Relaxed structures: Pbcn V2C(111) on Fm-3m Cu(100)

2 cells of V2C(111) on 14 of Cu(100), with [1-10] along [010]; the film is strained by +2.0% and −2.2% in the plane and +0.1% along its normal. The learned potential PET-MAD placed the film on the substrate, for up to three pairs of terminations. DFT then relaxed up to 6 Å on each side of the interface, with the rest of the substrate held and the rest of the film rigid, and the same atoms of each slab alone.

The interface (32 C, 98 Cu and 64 V atoms), relaxed in r2SCAN+rVV10:
194
Lattice="-5.0479 5.0479 0 -7.5718 -10.0957 0 0 0 35.84" pbc="T T F"
Cu -7.572 -7.573 6.667
Cu -10.096 -5.049 6.667
Cu -7.572 -5.049 6.667
Cu -5.048 -5.049 6.667
Cu -10.096 -2.525 6.667
Cu -7.572 -2.525 6.667
Cu -5.048 -2.525 6.667
Cu -2.524 -2.525 6.667
Cu -7.572 -0.001 6.667
Cu -5.048 -0.001 6.667
Cu -2.524 -0.001 6.667
Cu -5.048 2.523 6.667
Cu -2.524 2.523 6.667
Cu -5.048 5.047 6.667
Cu -8.834 -6.311 8.385
Cu -6.31 -6.311 8.385
Cu -11.358 -3.787 8.385
Cu -8.834 -3.787 8.385
Cu -6.311 -3.787 8.385
Cu -3.787 -3.787 8.385
Cu -8.834 -1.263 8.385
Cu -6.311 -1.263 8.385
Cu -3.787 -1.263 8.385
Cu -1.263 -1.263 8.385
Cu -6.311 1.261 8.385
Cu -3.787 1.261 8.385
Cu -1.263 1.261 8.385
Cu -3.787 3.784 8.385
Cu -7.571 -7.571 10.163
Cu -10.095 -5.047 10.163
Cu -7.571 -5.047 10.163
Cu -5.047 -5.047 10.163
Cu -10.095 -2.523 10.163
Cu -7.571 -2.523 10.163
Cu -5.047 -2.523 10.163
Cu -2.523 -2.523 10.163
Cu -7.571 0.001 10.163
Cu -5.047 0.001 10.163
Cu -2.523 0.001 10.163
Cu 0.001 0.001 10.163
Cu -5.047 2.525 10.163
Cu -2.523 2.525 10.163
Cu -8.834 -6.31 11.917
Cu -6.31 -6.31 11.917
Cu -11.358 -3.786 11.917
Cu -8.834 -3.786 11.917
Cu -6.31 -3.786 11.917
Cu -3.786 -3.786 11.917
Cu -8.834 -1.262 11.917
Cu -6.31 -1.262 11.917
Cu -3.786 -1.262 11.917
Cu -1.262 -1.262 11.917
Cu -6.31 1.262 11.917
Cu -3.786 1.262 11.917
Cu -1.262 1.262 11.917
Cu -3.786 3.786 11.917
Cu -2.537 0.028 13.641
Cu -7.559 -10.042 13.657
Cu -10.08 -7.548 13.676
Cu -7.583 -7.53 13.726
Cu -7.546 -5.074 13.738
Cu -5.059 -5.087 13.744
Cu -10.077 -5.022 13.689
Cu -7.582 -2.563 13.698
Cu -5.058 -2.585 13.674
Cu -2.507 -2.553 13.662
Cu -10.122 -2.517 13.727
Cu -7.591 -0.045 13.685
Cu -5.059 -0.012 13.657
Cu -5.043 2.538 13.666
Cu -3.785 -1.305 15.323
Cu -1.247 -1.163 15.344
Cu -11.35 -6.263 15.385
Cu -6.293 -1.325 15.429
Cu -6.273 1.231 15.401
Cu -3.783 1.286 15.42
Cu -11.447 -3.75 15.507
Cu -8.836 -3.821 15.459
Cu -3.757 -3.839 15.462
Cu -8.798 -1.348 15.542
Cu -1.322 1.294 15.475
Cu -8.904 -6.295 15.573
Cu -6.3 -3.807 15.556
Cu -6.318 -6.328 15.668
Cu -5.056 2.677 16.995
Cu -2.425 -2.437 17.064
Cu -4.941 -0.13 17.148
Cu -2.61 -0.067 17.116
Cu -10.426 -5.069 17.245
Cu -4.937 -2.539 17.221
Cu -7.423 0.011 17.171
Cu -7.823 -7.593 17.288
Cu -4.877 -5.129 17.303
Cu -7.693 -4.879 17.338
Cu -9.904 -2.753 17.335
Cu -7.363 -2.377 17.495
Cu -0.235 0.105 17.493
Cu -2.759 2.27 17.557
V -6.356 -6.553 18.802
V -5.934 1.286 18.805
V -3.424 -3.527 18.949
V -9.218 -6.042 18.989
V -6.083 -4.119 19.336
V -4.506 3.385 19.312
V -2.083 -0.94 19.399
C -4.379 -5.126 19.568
V -8.665 -3.171 19.564
C -6.901 -2.318 19.584
C -0.373 0.067 19.563
C -2.799 2.557 19.662
V -11.203 -4.076 19.794
V -5.066 -1.538 19.762
V -8.636 -8.3 20.172
V -7.562 -0.589 20.223
C -3.29 -2.256 20.434
C -5.685 0.21 20.433
C -6.886 -7.38 20.516
C -9.447 -4.804 20.478
V -3.803 1.06 20.601
V -5.055 -6.53 20.817
V -7.64 -5.525 20.995
V -6.514 2.009 20.954
V -10.397 -6.324 21.418
V -4.232 -3.795 21.41
V -6.686 -2.928 21.668
V -5.391 4.578 21.652
V -3.116 -1.253 22.134
V -9.413 -3.793 22.187
V -6.927 -7.841 22.419
V -5.678 -0.234 22.377
C -3.835 0.561 22.595
C -6.378 3.097 22.643
C -7.622 -4.458 22.66
C -10.152 -1.975 22.712
V -2.037 1.431 22.794
V -8.349 -1.046 22.851
V -4.594 2.314 23.134
V -5.869 -5.249 23.205
C -7.848 -9.44 23.335
C -4.073 -4.348 23.347
C -6.589 -1.835 23.34
C -10.36 -6.912 23.35
V -8.526 -6.082 23.589
V -7.275 1.504 23.584
V -11.113 -5.099 23.803
V -4.807 -2.544 23.795
V -7.57 -3.357 24.301
V -1.26 -0.833 24.301
V -10.063 -2.53 24.568
V -3.753 -0.006 24.568
V -7.766 -8.376 25.064
V -6.504 -0.804 25.064
V -4.016 -4.859 25.298
V -2.755 2.713 25.298
C -8.506 -6.572 25.549
C -11.02 -4.055 25.509
C -4.71 -1.531 25.509
C -7.244 1 25.549
V -6.725 -5.68 25.725
V -5.463 1.892 25.725
V -9.258 -4.806 26.074
V -2.948 -2.282 26.074
C -4.956 -6.438 26.201
C -7.453 -3.906 26.208
C -1.143 -1.383 26.208
C -3.694 1.134 26.201
V -11.924 -5.619 26.482
V -5.614 -3.095 26.482
V -8.235 -2.13 26.693
V -1.925 0.393 26.693
V -10.941 -2.932 27.159
V -4.632 -0.408 27.159
V -8.54 -7.104 27.547
V -7.278 0.468 27.547
V -4.865 -5.419 27.923
V -3.603 2.153 27.923
V -7.407 -4.36 28.141
V -6.145 3.212 28.141
C -5.575 -3.651 28.521
C -8.16 -1.087 28.507
C -1.85 1.437 28.507
C -4.313 3.921 28.521
V -10.111 -5.262 28.6
V -3.801 -2.738 28.6
V -7.584 -9.389 28.684
V -6.322 -1.817 28.684
C -8.294 -5.805 29.127
V -9.036 -2.754 29.055
V -2.727 -0.23 29.055
C -7.033 1.767 29.127
V -6.599 -6.785 29.225
C -10.868 -3.559 29.241
C -4.558 -1.035 29.241
V -5.337 0.787 29.225

The strained slab of Pbcn V2C(111) alone (32 C and 64 V atoms), relaxed in r2SCAN+rVV10:
96
Lattice="-5.0479 5.0479 0 -7.5718 -10.0957 0 0 0 24" pbc="T T F"
V -7.095 -6.368 6.777
V -5.833 1.202 6.777
V -9.55 -5.963 6.94
V -3.239 -3.439 6.94
V -5.983 -4.207 7.465
V -4.721 3.365 7.465
C -4.197 -5.024 7.586
C -6.78 -2.399 7.592
C -0.47 0.125 7.592
C -2.936 2.548 7.586
V -8.529 -3.313 7.669
V -2.22 -0.789 7.669
V -11.313 -4.154 8.029
V -5.003 -1.63 8.029
V -8.766 -8.248 8.233
V -7.504 -0.676 8.233
C -6.946 -7.383 8.432
C -5.684 0.189 8.433
C -9.511 -4.839 8.506
C -3.201 -2.315 8.506
V -5.095 -6.537 8.642
V -3.833 1.035 8.643
V -7.704 -5.555 8.971
V -6.441 2.017 8.971
V -10.419 -6.387 9.437
V -4.109 -3.863 9.437
V -6.657 -2.995 9.699
V -5.395 4.577 9.699
V -9.416 -3.793 10.2
V -3.106 -1.269 10.2
V -6.966 -7.824 10.385
V -5.704 -0.252 10.386
C -10.17 -1.978 10.624
C -3.86 0.546 10.624
C -7.625 -4.497 10.68
C -6.363 3.075 10.68
V -8.367 -1.097 10.816
V -2.057 1.427 10.815
V -5.858 -5.266 11.166
V -4.596 2.306 11.166
C -7.856 -9.427 11.354
C -10.367 -6.911 11.367
C -4.057 -4.387 11.367
C -6.594 -1.856 11.354
V -8.529 -6.097 11.6
V -7.267 1.475 11.6
V -11.118 -5.093 11.807
V -4.808 -2.569 11.807
V -7.578 -3.363 12.31
V -1.268 -0.839 12.31
V -10.071 -2.536 12.577
V -3.761 -0.012 12.577
V -7.774 -8.382 13.073
V -6.512 -0.81 13.073
V -4.025 -4.864 13.307
V -2.763 2.707 13.307
C -11.028 -4.06 13.519
C -4.718 -1.536 13.519
C -8.514 -6.577 13.558
C -7.252 0.995 13.558
V -6.733 -5.685 13.734
V -5.471 1.886 13.734
V -9.266 -4.812 14.083
V -2.956 -2.288 14.083
C -4.964 -6.444 14.21
C -7.461 -3.912 14.217
C -1.151 -1.388 14.217
C -3.702 1.128 14.21
V -11.932 -5.625 14.491
V -5.622 -3.101 14.491
V -8.243 -2.136 14.702
V -1.933 0.388 14.702
V -10.95 -2.937 15.168
V -4.64 -0.413 15.168
V -8.548 -7.11 15.556
V -7.286 0.462 15.556
V -4.874 -5.425 15.932
V -3.612 2.147 15.932
V -7.416 -4.365 16.15
V -6.154 3.206 16.15
C -5.583 -3.656 16.531
C -8.168 -1.092 16.517
C -1.858 1.431 16.517
C -4.321 3.915 16.531
V -10.119 -5.267 16.609
V -3.809 -2.744 16.609
V -7.592 -9.394 16.693
V -6.33 -1.823 16.693
C -8.303 -5.811 17.136
V -9.045 -2.76 17.064
V -2.735 -0.236 17.064
C -7.041 1.761 17.136
V -6.607 -6.791 17.235
V -5.345 0.781 17.235
C -10.876 -3.565 17.25
C -4.566 -1.041 17.25

The interface (32 C, 98 Cu and 64 V atoms), relaxed in r2SCAN+rVV10:
194
Lattice="-5.0479 5.0479 0 -7.5718 -10.0957 0 0 0 36" pbc="T T F"
Cu -7.572 -7.573 6.568
Cu -10.096 -5.049 6.568
Cu -7.572 -5.049 6.568
Cu -5.048 -5.049 6.568
Cu -10.096 -2.525 6.568
Cu -7.572 -2.525 6.568
Cu -5.048 -2.525 6.568
Cu -2.524 -2.525 6.568
Cu -7.572 -0.001 6.568
Cu -5.048 -0.001 6.568
Cu -2.524 -0.001 6.568
Cu -5.048 2.523 6.568
Cu -2.524 2.523 6.568
Cu -5.048 5.047 6.568
Cu -8.834 -6.311 8.286
Cu -6.31 -6.311 8.286
Cu -11.358 -3.787 8.286
Cu -8.834 -3.787 8.286
Cu -6.311 -3.787 8.286
Cu -3.787 -3.787 8.286
Cu -8.834 -1.263 8.286
Cu -6.311 -1.263 8.286
Cu -3.787 -1.263 8.286
Cu -1.263 -1.263 8.286
Cu -6.311 1.261 8.286
Cu -3.787 1.261 8.286
Cu -1.263 1.261 8.286
Cu -3.787 3.784 8.286
Cu -7.571 -7.571 10.064
Cu -10.095 -5.047 10.064
Cu -7.571 -5.047 10.064
Cu -5.047 -5.047 10.064
Cu -10.095 -2.523 10.064
Cu -7.571 -2.523 10.064
Cu -5.047 -2.523 10.064
Cu -2.523 -2.523 10.064
Cu -7.571 0.001 10.064
Cu -5.047 0.001 10.064
Cu -2.523 0.001 10.064
Cu 0.001 0.001 10.064
Cu -5.047 2.525 10.064
Cu -2.523 2.525 10.064
Cu -8.834 -6.31 11.818
Cu -6.31 -6.31 11.818
Cu -11.358 -3.786 11.818
Cu -8.834 -3.786 11.818
Cu -6.31 -3.786 11.818
Cu -3.786 -3.786 11.818
Cu -8.834 -1.262 11.818
Cu -6.31 -1.262 11.818
Cu -3.786 -1.262 11.818
Cu -1.262 -1.262 11.818
Cu -6.31 1.262 11.818
Cu -3.786 1.262 11.818
Cu -1.262 1.262 11.818
Cu -3.786 3.786 11.818
Cu -7.581 -10.069 13.529
Cu -10.076 -4.971 13.52
Cu -7.542 -7.56 13.569
Cu -7.511 -5.019 13.595
Cu -5.062 -2.593 13.622
Cu -2.513 -2.59 13.583
Cu -10.125 -2.462 13.604
Cu -7.592 -2.527 13.612
Cu -7.581 -0.03 13.644
Cu -5.069 -0.026 13.609
Cu -2.536 -0.01 13.564
Cu -5.027 2.481 13.595
Cu -2.514 2.498 13.582
Cu -5.049 -5.068 13.672
Cu -8.783 -6.256 15.173
Cu -11.309 -6.158 15.174
Cu -8.941 -3.715 15.334
Cu -3.747 -1.312 15.282
Cu -1.244 -1.293 15.252
Cu -1.21 1.184 15.335
Cu -11.397 -3.702 15.393
Cu -6.311 -1.374 15.39
Cu -3.74 1.226 15.397
Cu -6.384 -3.866 15.5
Cu -3.76 -3.844 15.453
Cu -8.868 -1.298 15.507
Cu -6.263 1.222 15.482
Cu -6.402 -6.35 15.689
Cu -9.959 -7.406 16.764
Cu -4.909 -0.151 17.009
Cu -4.793 2.926 17.003
Cu -2.521 -2.454 17.054
Cu -8.391 -5.041 17.153
Cu -5.039 -5.034 17.244
Cu -5.002 -2.527 17.211
Cu -10.86 -4.971 17.327
Cu -7.592 -2.733 17.323
Cu -7.417 -0.277 17.258
Cu -1.482 -0.267 17.431
Cu -7.728 -8.327 17.513
Cu -10.062 -2.525 17.478
Cu -3.357 1.099 18.268
V -6.91 -6.111 18.595
V -5.976 1.534 18.571
V -9.758 -6.719 19.028
V -3.611 -4.115 19.047
C -4.393 -2.34 19.236
C -10.616 -4.995 19.316
V -6.148 -3.259 19.319
C -6.929 0.013 19.288
V -4.848 4.238 19.26
C -8.022 -7.546 19.354
V -8.818 -4.074 19.485
V -2.574 -1.555 19.514
C -9.65 -2.271 19.812
V -5.097 -0.637 19.827
V -6.306 -8.344 19.902
C -3.289 0.213 20.027
C -7.056 -4.879 20.091
C -5.842 2.714 20.108
V -7.813 -1.528 20.207
V -1.422 0.989 20.232
V -5.226 -5.554 20.584
V -4.019 1.99 20.601
V -8 -6.373 21.07
V -6.805 1.217 21.055
V -10.509 -5.553 21.323
V -4.238 -2.981 21.305
V -7.011 -3.804 21.771
V -5.735 3.765 21.785
V -9.59 -2.82 21.967
V -3.259 -0.288 22.023
C -7.764 -1.99 22.205
C -1.427 0.532 22.221
C -5.213 -4.494 22.27
C -3.947 3.055 22.277
V -7.2 -8.705 22.436
V -5.965 -1.117 22.391
V -9.744 -7.821 22.791
V -8.501 -0.248 22.794
C -10.469 -4.396 22.949
C -4.188 -1.86 22.948
C -7.945 -6.94 22.984
C -6.701 0.633 22.971
V -6.106 -6.11 23.188
V -4.862 1.455 23.185
V -8.692 -5.11 23.422
V -2.404 -2.593 23.423
V -11.438 -5.909 23.905
V -5.145 -3.371 23.903
V -7.652 -2.554 24.196
V -1.342 -0.03 24.196
V -10.402 -3.353 24.661
V -4.093 -0.829 24.661
V -7.929 -7.401 24.915
V -6.667 0.171 24.915
C -6.096 -6.586 25.124
C -8.62 -4.076 25.137
C -2.31 -1.552 25.137
C -4.834 0.985 25.124
V -4.308 -5.69 25.307
V -3.046 1.882 25.307
V -6.852 -4.833 25.695
V -5.59 2.739 25.695
C -5.055 -3.937 25.849
C -7.601 -1.415 25.831
C -1.291 1.109 25.831
C -3.793 3.635 25.849
V -9.543 -5.639 26.105
V -3.233 -3.115 26.105
V -12.132 -4.666 26.313
V -5.822 -2.142 26.313
V -8.553 -2.95 26.791
V -2.243 -0.426 26.791
V -6.048 -7.119 27.054
V -4.786 0.453 27.054
V -8.789 -7.96 27.56
V -7.527 -0.388 27.56
V -5.018 -4.432 27.801
V -3.756 3.14 27.801
C -6.98 -8.686 28.013
C -5.718 -1.115 28.013
C -9.508 -6.197 28.156
V -7.712 -5.311 28.186
C -3.198 -3.673 28.156
V -6.45 2.261 28.186
V -10.209 -4.36 28.407
V -3.899 -1.836 28.407
V -6.628 -2.777 28.733
V -0.318 -0.253 28.733
C -8.408 -3.594 28.847
C -2.098 -1.071 28.847
C -5.914 -5.924 28.865
C -4.652 1.648 28.865
V -9.2 -1.799 28.969
V -2.89 0.725 28.969
V -6.795 -7.51 29.493
V -5.533 0.062 29.493

The strained slab of Pbcn V2C(111) alone (32 C and 64 V atoms), relaxed in r2SCAN+rVV10:
96
Lattice="-5.0479 5.0479 0 -7.5718 -10.0957 0 0 0 24" pbc="T T F"
V -7.13 -6.059 6.561
V -5.868 1.513 6.561
V -9.792 -6.645 7.087
V -3.482 -4.121 7.088
C -8.056 -7.622 7.164
C -10.618 -4.873 7.187
C -4.308 -2.349 7.187
C -6.793 -0.05 7.164
V -6.09 -3.184 7.362
V -4.828 4.388 7.362
V -8.842 -4.073 7.535
V -2.532 -1.549 7.535
C -9.551 -2.267 7.843
C -3.242 0.256 7.843
V -6.293 -8.23 7.897
V -5.031 -0.659 7.897
C -7.024 -4.826 8.001
C -5.762 2.746 8.002
V -7.754 -1.495 8.232
V -1.444 1.029 8.232
V -5.219 -5.576 8.505
V -3.957 1.996 8.505
V -7.962 -6.375 8.977
V -6.7 1.197 8.977
V -10.511 -5.542 9.248
V -4.201 -3.019 9.248
V -6.982 -3.818 9.719
V -5.721 3.753 9.719
V -9.562 -2.834 9.957
V -3.252 -0.31 9.957
C -5.186 -4.522 10.218
C -7.726 -2.01 10.188
C -1.416 0.514 10.188
C -3.924 3.05 10.218
V -7.191 -8.694 10.365
V -5.929 -1.123 10.365
V -9.735 -7.831 10.734
V -8.473 -0.259 10.734
C -7.943 -6.943 10.912
C -10.472 -4.404 10.9
C -4.162 -1.88 10.9
C -6.681 0.629 10.912
V -6.104 -6.124 11.12
V -4.842 1.448 11.12
V -8.695 -5.127 11.368
V -2.385 -2.603 11.368
V -11.437 -5.917 11.851
V -5.127 -3.393 11.851
V -7.64 -2.565 12.143
V -1.33 -0.041 12.143
V -10.39 -3.364 12.609
V -4.08 -0.84 12.609
V -7.916 -7.412 12.863
V -6.654 0.16 12.863
C -6.083 -6.597 13.072
C -8.608 -4.087 13.084
C -2.298 -1.563 13.084
C -4.822 0.974 13.072
V -4.296 -5.701 13.254
V -3.034 1.871 13.254
V -6.84 -4.844 13.643
V -5.578 2.728 13.643
C -5.043 -3.948 13.796
C -7.588 -1.426 13.779
C -1.278 1.098 13.779
C -3.781 3.624 13.796
V -9.53 -5.649 14.052
V -3.221 -3.126 14.052
V -12.12 -4.677 14.261
V -5.81 -2.153 14.261
V -8.54 -2.961 14.739
V -2.23 -0.437 14.739
V -6.036 -7.13 15.001
V -4.774 0.442 15.001
V -8.777 -7.971 15.507
V -7.515 -0.399 15.507
V -5.006 -4.443 15.748
V -3.744 3.129 15.748
C -6.968 -8.697 15.96
C -5.706 -1.126 15.96
C -9.495 -6.208 16.103
V -7.699 -5.322 16.134
C -3.186 -3.684 16.103
V -6.437 2.25 16.134
V -10.196 -4.371 16.355
V -3.886 -1.847 16.355
V -6.615 -2.788 16.681
V -0.305 -0.264 16.681
C -5.901 -5.935 16.812
C -8.396 -3.605 16.794
C -2.086 -1.082 16.794
C -4.639 1.637 16.812
V -9.188 -1.81 16.917
V -2.878 0.714 16.917
V -6.783 -7.521 17.44
V -5.521 0.051 17.44

The interface (32 C, 98 Cu and 64 V atoms), relaxed in r2SCAN+rVV10:
194
Lattice="-5.0479 5.0479 0 -7.5718 -10.0957 0 0 0 35.84" pbc="T T F"
Cu -7.572 -7.573 6.549
Cu -10.096 -5.049 6.549
Cu -7.572 -5.049 6.549
Cu -5.048 -5.049 6.549
Cu -10.096 -2.525 6.549
Cu -7.572 -2.525 6.549
Cu -5.048 -2.525 6.549
Cu -2.524 -2.525 6.549
Cu -7.572 -0.001 6.549
Cu -5.048 -0.001 6.549
Cu -2.524 -0.001 6.549
Cu -5.048 2.523 6.549
Cu -2.524 2.523 6.549
Cu -5.048 5.047 6.549
Cu -8.834 -6.311 8.267
Cu -6.31 -6.311 8.267
Cu -11.358 -3.787 8.267
Cu -8.834 -3.787 8.267
Cu -6.311 -3.787 8.267
Cu -3.787 -3.787 8.267
Cu -8.834 -1.263 8.267
Cu -6.311 -1.263 8.267
Cu -3.787 -1.263 8.267
Cu -1.263 -1.263 8.267
Cu -6.311 1.261 8.267
Cu -3.787 1.261 8.267
Cu -1.263 1.261 8.267
Cu -3.787 3.784 8.267
Cu -7.571 -7.571 10.045
Cu -10.095 -5.047 10.045
Cu -7.571 -5.047 10.045
Cu -5.047 -5.047 10.045
Cu -10.095 -2.523 10.045
Cu -7.571 -2.523 10.045
Cu -5.047 -2.523 10.045
Cu -2.523 -2.523 10.045
Cu -7.571 0.001 10.045
Cu -5.047 0.001 10.045
Cu -2.523 0.001 10.045
Cu 0.001 0.001 10.045
Cu -5.047 2.525 10.045
Cu -2.523 2.525 10.045
Cu -8.834 -6.31 11.798
Cu -6.31 -6.31 11.798
Cu -11.358 -3.786 11.798
Cu -8.834 -3.786 11.798
Cu -6.31 -3.786 11.798
Cu -3.786 -3.786 11.798
Cu -8.834 -1.262 11.798
Cu -6.31 -1.262 11.798
Cu -3.786 -1.262 11.798
Cu -1.262 -1.262 11.798
Cu -6.31 1.262 11.798
Cu -3.786 1.262 11.798
Cu -1.262 1.262 11.798
Cu -3.786 3.786 11.798
Cu -2.529 -2.508 13.532
Cu -7.583 -10.054 13.596
Cu -7.544 -7.577 13.613
Cu -10.107 -7.547 13.58
Cu -7.57 -5.069 13.567
Cu -5.052 -5.094 13.56
Cu -10.11 -5.025 13.604
Cu -7.578 -2.554 13.559
Cu -10.093 -2.547 13.621
Cu -5.041 -2.537 13.552
Cu -7.541 -0.025 13.55
Cu -5.047 0.015 13.554
Cu -2.523 0.03 13.564
Cu -5.037 2.561 13.552
Cu -3.741 -3.848 15.231
Cu -8.835 -6.289 15.333
Cu -6.287 -3.834 15.325
Cu -6.272 -1.291 15.293
Cu -3.785 -1.236 15.319
Cu -1.331 -1.244 15.333
Cu -3.829 1.262 15.342
Cu -6.276 1.369 15.303
Cu -6.281 -6.297 15.431
Cu -8.752 -3.826 15.421
Cu -8.784 -1.305 15.351
Cu -1.333 1.323 15.376
Cu -3.863 3.823 15.373
Cu -11.334 -3.778 15.5
Cu -4.944 -2.744 16.969
Cu -5.074 0.02 17.019
Cu -0.247 0.01 17.023
Cu -7.447 0.118 16.985
Cu -7.661 -7.39 17.121
Cu -2.597 -2.451 17.088
Cu -2.776 2.518 17.072
Cu -9.916 -5.176 17.174
Cu -4.846 -5.191 17.189
Cu -9.931 -2.613 17.198
Cu -7.436 -2.428 17.154
Cu -7.256 -4.829 17.404
Cu -2.667 -0.009 17.373
Cu -5.202 2.678 17.435
V -11.706 -4.143 18.828
C -3.814 -2.646 18.807
C -6.342 0.076 18.836
V -5.587 -1.721 18.964
V -1.732 1.708 19.046
C -7.578 -7.47 19.062
C -10.098 -5.1 19.092
V -8.2 -0.786 19.073
V -5.81 -6.6 19.252
V -4.495 0.867 19.293
V -7.087 1.778 19.432
C -6.63 -4.812 19.538
C -5.295 2.679 19.527
V -8.365 -5.78 19.565
C -9.127 -2.406 19.643
C -2.716 0.08 19.592
V -4.758 -4.119 19.866
V -3.46 3.421 19.858
V -0.944 -0.597 20.111
V -7.362 -3.098 20.178
V -3.584 -1.439 20.549
V -9.96 -3.874 20.66
V -7.497 -8.13 21.005
V -6.272 -0.53 20.951
V -2.687 1.181 21.421
V -9.04 -1.311 21.454
V -6.571 -5.39 21.629
V -5.308 2.174 21.584
C -4.739 -4.555 21.836
C -3.458 2.986 21.825
C -7.241 -2.037 21.895
C -0.901 0.445 21.877
V -2.923 -3.703 22.01
V -9.221 -6.242 22.051
V -5.449 -2.794 22.343
V -11.76 -5.362 22.388
C -3.646 -1.934 22.538
C -7.446 -6.974 22.608
C -9.962 -4.476 22.579
C -6.19 0.613 22.58
V -8.126 -3.64 22.803
V -1.807 -1.128 22.785
V -4.398 -0.124 23.013
V -10.709 -2.652 23.058
V -8.423 -8.503 23.543
V -7.161 -0.908 23.539
V -4.633 -5.132 23.784
V -3.366 2.426 23.785
V -7.369 -5.934 24.288
V -6.107 1.638 24.288
V -9.938 -4.937 24.511
V -3.629 -2.413 24.511
C -8.114 -4.119 24.743
C -1.804 -1.595 24.743
C -5.588 -6.656 24.759
C -4.326 0.916 24.759
V -6.331 -3.221 24.931
V -5.069 4.351 24.931
V -8.868 -2.362 25.304
V -2.558 0.162 25.304
C -10.877 -6.52 25.424
C -4.567 -3.996 25.424
C -8.333 -9.042 25.484
C -7.071 -1.47 25.484
V -6.509 -8.222 25.739
V -5.247 -0.651 25.739
V -9.103 -7.248 25.919
V -7.841 0.324 25.919
V -5.492 -5.525 26.411
V -4.231 2.047 26.411
V -8.091 -4.614 26.686
V -1.782 -2.09 26.686
V -10.771 -5.467 27.131
V -4.462 -2.943 27.131
V -7.082 -1.943 27.466
V -0.772 0.58 27.466
C -8.979 -6.192 27.597
C -7.717 1.38 27.597
C -11.545 -3.652 27.704
C -5.235 -1.128 27.704
V -9.725 -2.784 27.903
V -3.415 -0.26 27.903
V -7.175 -6.858 27.992
V -5.913 0.714 27.992
V -8.687 -0.178 28.433
V -2.377 2.346 28.433
C -5.399 -6.093 28.5
C -7.965 -3.488 28.497
C -1.656 -0.964 28.497
C -4.137 1.479 28.5
V -6.174 -4.28 28.622
V -4.912 3.292 28.622
V -8.943 -5.067 29.169
V -2.633 -2.543 29.169
V -11.239 -4.626 29.36
V -4.929 -2.102 29.36

The strained slab of Pbcn V2C(111) alone (32 C and 64 V atoms), relaxed in r2SCAN+rVV10:
96
Lattice="-5.0479 5.0479 0 -7.5718 -10.0957 0 0 0 24" pbc="T T F"
C -7.557 -7.432 6.717
C -6.295 0.14 6.717
V -11.788 -4.2 6.783
V -5.478 -1.676 6.783
C -10.142 -5.225 6.881
C -3.832 -2.701 6.881
V -9.369 -8.278 6.969
V -8.107 -0.706 6.969
V -5.789 -6.652 7.242
V -4.527 0.92 7.242
V -8.32 -5.751 7.389
V -7.058 1.821 7.389
C -6.542 -4.834 7.455
C -9.014 -2.352 7.495
C -2.704 0.172 7.495
C -5.28 2.737 7.455
V -4.721 -4.136 7.835
V -3.459 3.436 7.835
V -7.273 -3.092 8.065
V -0.963 -0.568 8.065
V -9.889 -3.903 8.406
V -3.579 -1.379 8.406
V -7.512 -8.107 8.796
V -6.25 -0.535 8.796
V -8.987 -1.309 9.328
V -2.677 1.215 9.328
V -6.554 -5.4 9.513
V -5.292 2.172 9.513
C -4.697 -4.568 9.776
C -7.193 -2.044 9.789
C -0.883 0.48 9.789
C -3.436 3.004 9.776
V -9.183 -6.205 9.927
V -2.873 -3.682 9.927
V -11.733 -5.334 10.272
V -5.423 -2.809 10.272
C -9.944 -4.444 10.416
C -3.634 -1.921 10.416
C -7.426 -6.976 10.479
C -6.164 0.596 10.479
V -8.115 -3.635 10.683
V -1.805 -1.111 10.683
V -10.691 -2.642 10.917
V -4.381 -0.118 10.917
V -8.401 -8.484 11.428
V -7.139 -0.912 11.428
V -4.6 -5.143 11.69
V -3.338 2.429 11.689
V -7.345 -5.931 12.176
V -6.083 1.641 12.176
V -9.914 -4.933 12.399
V -3.604 -2.409 12.399
C -5.564 -6.652 12.648
C -8.09 -4.116 12.632
C -1.78 -1.592 12.632
C -4.302 0.919 12.648
V -6.307 -3.217 12.819
V -5.045 4.355 12.819
V -8.844 -2.358 13.193
V -2.534 0.166 13.193
C -10.852 -6.517 13.312
C -4.542 -3.993 13.312
C -8.309 -9.039 13.372
C -7.047 -1.467 13.372
V -6.484 -8.219 13.628
V -5.223 -0.647 13.628
V -9.079 -7.245 13.808
V -7.817 0.327 13.808
V -5.468 -5.521 14.3
V -4.206 2.051 14.3
V -8.067 -4.611 14.575
V -1.757 -2.087 14.575
V -10.747 -5.464 15.02
V -4.437 -2.939 15.02
V -7.058 -1.94 15.355
V -0.748 0.584 15.355
C -8.954 -6.189 15.485
C -7.692 1.383 15.485
C -11.521 -3.648 15.592
C -5.211 -1.124 15.592
V -9.701 -2.78 15.792
V -3.391 -0.257 15.792
V -7.15 -6.854 15.881
V -5.888 0.717 15.881
V -8.663 -0.174 16.322
V -2.353 2.349 16.322
C -5.375 -6.089 16.389
C -7.941 -3.485 16.386
C -1.631 -0.961 16.386
C -4.113 1.483 16.389
V -6.149 -4.277 16.511
V -4.888 3.295 16.511
V -8.919 -5.064 17.058
V -2.609 -2.54 17.058
V -11.214 -4.623 17.249
V -4.905 -2.099 17.249
